Relaxed point defects in Hf2BBi (P63/mmc)

Each is one defect in a periodic cell, named by the atoms that it adds and removes. Nearby atoms may have rearranged, and its site needn't be the most stable one. Unless it was free, the lattice is the bulk crystal's, which may come from another functional.

One interstitial B atom (B19Bi18Hf36), relaxed in r2SCAN with the lattice free:
73
Lattice="5.3086 9.1948 0 5.3086 -9.1948 0 0 0 -14.2721" pbc="T T T"
B 3.547 6.125 -14.237
Hf 5.307 -5.118 -13.126
Hf 3.547 -2.031 -13.064
Hf 1.792 1.008 -13.064
Hf 5.301 1.008 -13.064
Hf 8.855 1.027 -13.126
Hf 7.095 4.077 -13.126
Hf 7.078 -2.043 -13.037
Hf 3.547 4.073 -13.037
Hf 5.324 7.152 -13.037
Bi 5.306 -7.15 -10.737
Bi 3.547 -4.104 -10.737
Bi 7.071 -4.1 -10.725
Bi 1.784 -1.022 -10.711
Bi 5.309 -1.022 -10.711
Bi 8.855 -1.009 -10.725
Bi 3.547 2.03 -10.711
Bi 7.096 2.045 -10.737
Bi 5.331 5.095 -10.725
Hf 5.315 -5.113 -8.361
Hf 3.547 -2.055 -8.362
Hf 7.083 -2.046 -8.376
Hf 1.771 1.021 -8.362
Hf 5.322 1.021 -8.362
Hf 8.855 1.018 -8.361
Hf 3.547 4.078 -8.376
Hf 7.087 4.081 -8.361
Hf 5.319 7.149 -8.376
B 3.547 -0.005 -7.155
B 3.547 6.125 -7.178
B 3.547 -6.135 -7.142
B 1.779 -3.071 -7.15
B 5.314 -3.071 -7.15
B 0.008 -0.002 -7.15
B 7.086 -0.002 -7.15
B 1.775 3.059 -7.15
B 5.318 3.059 -7.15
Hf 7.104 -4.081 -5.955
Hf 8.855 -1.047 -5.956
Hf 5.298 5.114 -5.956
Hf 5.305 -7.149 -5.916
Hf 3.547 -4.105 -5.916
Hf 1.77 -1.03 -5.936
Hf 5.323 -1.03 -5.936
Hf 3.547 2.047 -5.936
Hf 7.097 2.045 -5.916
Bi 3.547 -2.054 -3.609
Bi 7.076 -2.042 -3.595
Bi 1.772 1.02 -3.609
Bi 5.321 1.02 -3.609
Bi 3.547 4.071 -3.595
Bi 5.326 7.153 -3.595
Bi 5.353 -5.092 -3.514
Bi 8.855 0.975 -3.514
Bi 7.049 4.103 -3.514
B 3.547 -6.134 -1.945
Hf 5.453 -7.235 -1.263
Hf 3.547 -3.933 -1.263
Hf 6.949 1.96 -1.263
Hf 7.117 -4.073 -1.223
Hf 8.855 -1.062 -1.223
Hf 1.788 -1.02 -1.226
Hf 5.305 -1.02 -1.226
Hf 3.547 2.026 -1.226
Hf 5.285 5.122 -1.223
B 3.547 -6.134 -0.217
B 5.34 -3.061 0
B 3.547 -0.005 -0.007
B 7.09 -0.029 0
B 1.797 3.076 0
B 5.297 3.076 0
B 7.062 6.134 0
B 5.312 9.165 0
